Relaxed structures from a DFT study of SiH2CH3 adsorbed on Si-terminated C49-TiSi2(021) (axes a < c < b)

They can include metastable forms and reference structures, such as a clean host or a free molecule. Learned potentials proposed many of the starting structures, and made any amorphous part.

A slab (CH5Si61Ti30), relaxed in rev-vdW-DF2 with the first 50 atoms held:
97
Lattice="11.7086 0 0 -1.6479 11.592 0 0 0 25" pbc="T T F"
Si 1.822 2.099 6
Si 10.859 4.418 6
Si 8.188 6.736 6
Si 5.517 9.055 6
Si 2.845 11.373 6
Si 8.806 2.053 6.371
Si 6.135 4.371 6.371
Si 3.464 6.689 6.371
Si 0.793 9.008 6.371
Si 9.83 11.326 6.371
Ti 7.108 0.096 7.026
Ti 4.437 2.414 7.026
Ti 1.766 4.732 7.026
Ti -0.906 7.051 7.026
Ti 8.132 9.369 7.026
Ti 11.299 2.226 7.299
Ti 8.627 4.544 7.299
Ti 5.956 6.863 7.299
Ti 3.285 9.181 7.299
Ti 0.614 11.499 7.299
Si 9.6 0.269 7.954
Si 6.929 2.587 7.954
Si 4.258 4.906 7.954
Si 1.586 7.224 7.954
Si -1.085 9.543 7.954
Si 4.876 0.222 8.325
Si 2.205 2.541 8.325
Si -0.466 4.859 8.325
Si 8.571 7.177 8.325
Si 5.9 9.496 8.325
Si 0.732 0.844 9.162
Si 9.77 3.162 9.162
Si 7.098 5.481 9.162
Si 4.427 7.799 9.162
Si 1.756 10.117 9.162
Si 7.717 0.797 9.533
Si 5.045 3.115 9.533
Si 2.374 5.434 9.533
Si -0.297 7.752 9.533
Si 8.74 10.07 9.533
Ti 3.347 1.158 10.188
Ti 0.676 3.477 10.188
Ti 9.713 5.795 10.188
Ti 7.042 8.114 10.188
Ti 4.371 10.432 10.188
Ti 10.209 0.97 10.46
Ti 7.538 3.289 10.46
Ti 4.866 5.607 10.46
Ti 2.195 7.926 10.46
Ti -0.476 10.244 10.46
Si 3.173 3.657 11.136
Si 0.501 5.973 11.132
Si 9.538 8.291 11.131
Si 6.869 10.612 11.134
Si 5.849 1.344 11.154
Si 1.142 1.32 11.504
Si 10.178 3.638 11.511
Si 7.513 5.952 11.509
Si 4.839 8.27 11.502
Si 2.137 10.557 11.482
Si 8.706 1.942 12.327
Si 6.041 4.256 12.325
Si 3.368 6.569 12.317
Si 0.686 8.884 12.328
Si 9.726 11.215 12.317
Si 3.924 1.834 12.846
Si 1.25 4.146 12.806
Si 10.291 6.461 12.802
Si 7.627 8.774 12.803
Si 4.96 11.1 12.843
Ti 11.258 2.169 13.323
Ti 8.582 4.492 13.344
Ti 5.906 6.815 13.318
Ti 3.241 9.095 13.314
Ti 0.534 11.443 13.313
Ti 3.788 4.369 13.614
Ti 1.116 6.685 13.609
Ti 10.156 9.001 13.609
Ti 7.486 11.319 13.611
Ti 6.483 2.076 13.673
Si 3.006 11.554 14.266
Si 2.091 2.46 14.367
Si -0.552 4.773 14.366
Si 8.498 7.08 14.366
Si 5.834 9.367 14.355
Si 8.949 2.153 14.632
Si 6.216 4.531 14.629
Si 3.543 6.787 14.63
Si 0.886 9.115 14.643
Si 9.915 11.417 14.631
H 6.457 2.072 15.642
Si 5.459 0.993 16.174
H 4.41 1.819 16.843
H 5.613 11.028 16.898
C 4.794 11.563 17.399
H 4.139 10.822 17.88
H 6.863 0.623 18.179

A slab (CH5Si61Ti30), relaxed in rev-vdW-DF2 with the first 50 atoms held:
97
Lattice="11.7086 0 0 -1.6479 11.592 0 0 0 25" pbc="T T F"
Si 1.822 2.099 6
Si 10.859 4.418 6
Si 8.188 6.736 6
Si 5.517 9.055 6
Si 2.845 11.373 6
Si 8.806 2.053 6.371
Si 6.135 4.371 6.371
Si 3.464 6.689 6.371
Si 0.793 9.008 6.371
Si 9.83 11.326 6.371
Ti 7.108 0.096 7.026
Ti 4.437 2.414 7.026
Ti 1.766 4.732 7.026
Ti -0.906 7.051 7.026
Ti 8.132 9.369 7.026
Ti 11.299 2.226 7.299
Ti 8.627 4.544 7.299
Ti 5.956 6.863 7.299
Ti 3.285 9.181 7.299
Ti 0.614 11.499 7.299
Si 9.6 0.269 7.954
Si 6.929 2.587 7.954
Si 4.258 4.906 7.954
Si 1.586 7.224 7.954
Si -1.085 9.543 7.954
Si 4.876 0.222 8.325
Si 2.205 2.541 8.325
Si -0.466 4.859 8.325
Si 8.571 7.177 8.325
Si 5.9 9.496 8.325
Si 0.732 0.844 9.162
Si 9.77 3.162 9.162
Si 7.098 5.481 9.162
Si 4.427 7.799 9.162
Si 1.756 10.117 9.162
Si 7.717 0.797 9.533
Si 5.045 3.115 9.533
Si 2.374 5.434 9.533
Si -0.297 7.752 9.533
Si 8.74 10.07 9.533
Ti 3.347 1.158 10.188
Ti 0.676 3.477 10.188
Ti 9.713 5.795 10.188
Ti 7.042 8.114 10.188
Ti 4.371 10.432 10.188
Ti 10.209 0.97 10.46
Ti 7.538 3.289 10.46
Ti 4.866 5.607 10.46
Ti 2.195 7.926 10.46
Ti -0.476 10.244 10.46
Si 5.843 1.336 11.132
Si 3.172 3.654 11.131
Si 0.503 5.975 11.134
Si 6.868 10.612 11.136
Si 9.543 8.299 11.154
Si 1.147 1.315 11.509
Si 10.182 3.634 11.502
Si 7.48 5.921 11.482
Si 4.837 8.275 11.505
Si 2.164 10.594 11.511
Si 8.71 1.932 12.317
Si 6.029 4.248 12.328
Si 3.36 6.578 12.317
Si 0.692 8.898 12.327
Si 9.735 11.211 12.325
Si 3.925 1.824 12.802
Si 1.261 4.138 12.803
Si 10.303 6.463 12.842
Si 7.619 8.789 12.846
Si 4.944 11.101 12.806
Ti 11.248 2.179 13.318
Ti 8.584 4.458 13.314
Ti 5.877 6.806 13.313
Ti 3.244 9.125 13.323
Ti 0.568 11.447 13.344
Ti 6.458 2.048 13.609
Ti 3.791 4.364 13.609
Ti 1.121 6.682 13.611
Ti 7.483 11.324 13.614
Ti 10.178 9.031 13.673
Si 8.349 6.917 14.266
Si 4.791 0.136 14.366
Si 2.132 2.443 14.366
Si -0.532 4.731 14.356
Si 5.786 9.415 14.367
Si 8.885 2.151 14.63
Si 6.229 4.478 14.643
Si 3.549 6.78 14.631
Si 0.935 9.108 14.632
Si 9.911 11.487 14.629
H 10.15 9.028 15.643
Si 9.154 7.947 16.175
H 8.104 8.772 16.842
H -0.743 6.404 16.909
C 10.135 6.926 17.404
H 9.482 6.175 17.872
H 10.541 7.576 18.193

A slab (CH5Si61Ti30), relaxed in rev-vdW-DF2 with the first 50 atoms held:
97
Lattice="11.7086 0 0 -1.6479 11.592 0 0 0 25" pbc="T T F"
Si 1.822 2.099 6
Si 10.859 4.418 6
Si 8.188 6.736 6
Si 5.517 9.055 6
Si 2.845 11.373 6
Si 8.806 2.053 6.371
Si 6.135 4.371 6.371
Si 3.464 6.689 6.371
Si 0.793 9.008 6.371
Si 9.83 11.326 6.371
Ti 7.108 0.096 7.026
Ti 4.437 2.414 7.026
Ti 1.766 4.732 7.026
Ti -0.906 7.051 7.026
Ti 8.132 9.369 7.026
Ti 11.299 2.226 7.299
Ti 8.627 4.544 7.299
Ti 5.956 6.863 7.299
Ti 3.285 9.181 7.299
Ti 0.614 11.499 7.299
Si 9.6 0.269 7.954
Si 6.929 2.587 7.954
Si 4.258 4.906 7.954
Si 1.586 7.224 7.954
Si -1.085 9.543 7.954
Si 4.876 0.222 8.325
Si 2.205 2.541 8.325
Si -0.466 4.859 8.325
Si 8.571 7.177 8.325
Si 5.9 9.496 8.325
Si 0.732 0.844 9.162
Si 9.77 3.162 9.162
Si 7.098 5.481 9.162
Si 4.427 7.799 9.162
Si 1.756 10.117 9.162
Si 7.717 0.797 9.533
Si 5.045 3.115 9.533
Si 2.374 5.434 9.533
Si -0.297 7.752 9.533
Si 8.74 10.07 9.533
Ti 3.347 1.158 10.188
Ti 0.676 3.477 10.188
Ti 9.713 5.795 10.188
Ti 7.042 8.114 10.188
Ti 4.371 10.432 10.188
Ti 10.209 0.97 10.46
Ti 7.538 3.289 10.46
Ti 4.866 5.607 10.46
Ti 2.195 7.926 10.46
Ti -0.476 10.244 10.46
Si 3.173 3.657 11.136
Si 0.501 5.973 11.132
Si 9.539 8.291 11.131
Si 6.869 10.612 11.134
Si 5.849 1.344 11.154
Si 1.142 1.32 11.504
Si 10.178 3.639 11.511
Si 7.513 5.952 11.509
Si 4.839 8.27 11.502
Si 2.138 10.557 11.482
Si 8.706 1.942 12.327
Si 6.04 4.256 12.325
Si 3.368 6.569 12.317
Si 0.686 8.884 12.328
Si 9.726 11.215 12.317
Si 3.924 1.834 12.846
Si 1.25 4.146 12.806
Si 10.291 6.461 12.802
Si 7.627 8.774 12.802
Si 4.96 11.1 12.843
Ti 11.258 2.169 13.323
Ti 8.582 4.492 13.344
Ti 5.906 6.815 13.318
Ti 3.241 9.095 13.314
Ti 0.534 11.443 13.313
Ti 3.788 4.369 13.614
Ti 1.116 6.685 13.61
Ti 10.156 9.001 13.61
Ti 7.487 11.319 13.611
Ti 6.483 2.076 13.673
Si 3.006 11.554 14.266
Si 2.091 2.46 14.367
Si -0.552 4.773 14.366
Si 8.498 7.08 14.366
Si 5.835 9.367 14.355
Si 8.949 2.153 14.632
Si 6.216 4.531 14.629
Si 3.543 6.787 14.63
Si 0.886 9.115 14.643
Si 9.915 11.417 14.631
H 6.455 2.076 15.64
Si 5.462 0.993 16.174
H 4.412 1.816 16.844
H 5.615 11.025 16.897
C 4.801 11.567 17.399
H 4.146 10.833 17.891
H 6.879 0.631 18.17

A slab (CH5Si61Ti30), relaxed in rev-vdW-DF2 with the first 50 atoms held:
97
Lattice="11.7086 0 0 -1.6479 11.592 0 0 0 25" pbc="T T F"
Si 1.822 2.099 6
Si 10.859 4.418 6
Si 8.188 6.736 6
Si 5.517 9.055 6
Si 2.845 11.373 6
Si 8.806 2.053 6.371
Si 6.135 4.371 6.371
Si 3.464 6.689 6.371
Si 0.793 9.008 6.371
Si 9.83 11.326 6.371
Ti 7.108 0.096 7.026
Ti 4.437 2.414 7.026
Ti 1.766 4.732 7.026
Ti -0.906 7.051 7.026
Ti 8.132 9.369 7.026
Ti 11.299 2.226 7.299
Ti 8.627 4.544 7.299
Ti 5.956 6.863 7.299
Ti 3.285 9.181 7.299
Ti 0.614 11.499 7.299
Si 9.6 0.269 7.954
Si 6.929 2.587 7.954
Si 4.258 4.906 7.954
Si 1.586 7.224 7.954
Si -1.085 9.543 7.954
Si 4.876 0.222 8.325
Si 2.205 2.541 8.325
Si -0.466 4.859 8.325
Si 8.571 7.177 8.325
Si 5.9 9.496 8.325
Si 0.732 0.844 9.162
Si 9.77 3.162 9.162
Si 7.098 5.481 9.162
Si 4.427 7.799 9.162
Si 1.756 10.117 9.162
Si 7.717 0.797 9.533
Si 5.045 3.115 9.533
Si 2.374 5.434 9.533
Si -0.297 7.752 9.533
Si 8.74 10.07 9.533
Ti 3.347 1.158 10.188
Ti 0.676 3.477 10.188
Ti 9.713 5.795 10.188
Ti 7.042 8.114 10.188
Ti 4.371 10.432 10.188
Ti 10.209 0.97 10.46
Ti 7.538 3.289 10.46
Ti 4.866 5.607 10.46
Ti 2.195 7.926 10.46
Ti -0.476 10.244 10.46
Si 5.845 1.339 11.136
Si 3.172 3.654 11.132
Si 0.501 5.973 11.131
Si 9.54 8.293 11.134
Si 6.872 10.617 11.155
Si 1.141 1.32 11.511
Si 10.184 3.634 11.509
Si 7.51 5.952 11.502
Si 4.809 8.239 11.482
Si 2.165 10.594 11.504
Si 8.712 1.938 12.325
Si 6.039 4.251 12.317
Si 3.357 6.566 12.328
Si 0.688 8.897 12.317
Si 9.729 11.216 12.327
Si 3.921 1.827 12.806
Si 1.254 4.142 12.802
Si 10.298 6.456 12.802
Si 7.631 8.781 12.843
Si 4.947 11.108 12.846
Ti 11.253 2.174 13.344
Ti 8.577 4.497 13.318
Ti 5.912 6.777 13.314
Ti 3.205 9.124 13.313
Ti 0.573 11.443 13.323
Ti 6.459 2.05 13.614
Ti 3.787 4.366 13.609
Ti 1.119 6.682 13.609
Ti 10.158 9 13.611
Ti 7.506 11.349 13.674
Si 5.677 9.235 14.266
Si 4.762 0.142 14.367
Si 2.119 2.454 14.366
Si -0.539 4.761 14.366
Si 8.506 7.048 14.355
Si 8.887 2.213 14.629
Si 6.214 4.469 14.63
Si 3.557 6.796 14.643
Si 0.878 9.098 14.631
Si 9.972 11.427 14.632
H 7.477 11.347 15.643
Si 6.483 10.265 16.175
H 5.433 11.086 16.847
H 8.294 8.717 16.898
C 7.467 9.241 17.398
H 6.815 8.49 17.869
H 7.878 9.89 18.186
